Relaxed structures: SiTe2

In SiTe2, every Si atom was replaced by Ge or Sn. Each began in the structure of SiTe2, and the atoms and the lattice relaxed within its symmetry.

SiTe2 (P21/c), relaxed in r2SCAN+D3(BJ) (VASP):
{"group": "P2_1/c", "cell": {"a": 6.741, "b": 9.16, "c": 6.629, "beta": 99.25}, "sites": [["Si", "4e", 0.1225, 0.1347, 0.1194], ["Te", "4e", 0.2502, 0.6075, 0.5065], ["Te", "4e", 0.2553, 0.1314, 0.4965]]}

SiTe2 (P21/c), relaxed in rev-vdW-DF2 (VASP):
{"group": "P2_1/c", "cell": {"a": 6.597, "b": 9.168, "c": 6.602, "beta": 98.31}, "sites": [["Si", "4e", 0.1239, 0.1344, 0.1248], ["Te", "4e", 0.2577, 0.1261, 0.5056], ["Te", "4e", 0.2596, 0.6088, 0.5055]]}

GeTe2 (P21/c), relaxed in r2SCAN+D3(BJ) (VASP):
{"group": "P2_1/c", "cell": {"a": 7.264, "b": 8.354, "c": 6.962, "beta": 108.91}, "sites": [["Ge", "4e", 0.1391, 0.1389, 0.1593], ["Te", "4e", 0.2381, 0.6248, 0.5182], ["Te", "4e", 0.2761, 0.1013, 0.5504]]}

GeTe2 (P21/c), relaxed in rev-vdW-DF2 (VASP):
{"group": "P2_1/c", "cell": {"a": 7.149, "b": 8.123, "c": 6.997, "beta": 110.86}, "sites": [["Ge", "4e", 0.1454, 0.1391, 0.1812], ["Te", "4e", 0.2508, 0.6297, 0.5269], ["Te", "4e", 0.2809, 0.0793, 0.5817]]}

SnTe2 (P21/c), relaxed in r2SCAN+D3(BJ) (VASP):
{"group": "P2_1/c", "cell": {"a": 7.306, "b": 8.733, "c": 7.315, "beta": 107.67}, "sites": [["Sn", "4e", 0.1442, 0.1379, 0.1677], ["Te", "4e", 0.2519, 0.6259, 0.5126], ["Te", "4e", 0.2842, 0.0919, 0.5608]]}

SnTe2 (P21/c), relaxed in rev-vdW-DF2 (VASP):
{"group": "P2_1/c", "cell": {"a": 7.28, "b": 8.464, "c": 7.318, "beta": 109.71}, "sites": [["Sn", "4e", 0.147, 0.1387, 0.1922], ["Te", "4e", 0.2606, 0.6312, 0.5266], ["Te", "4e", 0.2859, 0.0702, 0.5952]]}

GeTe2 (P21/c), held on the lattice of SiTe2, relaxed in r2SCAN+D3(BJ) (VASP):
{"group": "P2_1/c", "cell": {"a": 6.733, "b": 9.171, "c": 6.628, "beta": 99.12}, "sites": [["Ge", "4e", 0.1262, 0.1347, 0.1351], ["Te", "4e", 0.2583, 0.6113, 0.5057], ["Te", "4e", 0.261, 0.1206, 0.521]]}

GeTe2 (P21/c), held on the lattice of SiTe2, relaxed in rev-vdW-DF2 (VASP):
{"group": "P2_1/c", "cell": {"a": 6.595, "b": 9.17, "c": 6.601, "beta": 98.18}, "sites": [["Ge", "4e", 0.1259, 0.1352, 0.1396], ["Te", "4e", 0.2644, 0.1129, 0.5299], ["Te", "4e", 0.2737, 0.6115, 0.5033]]}
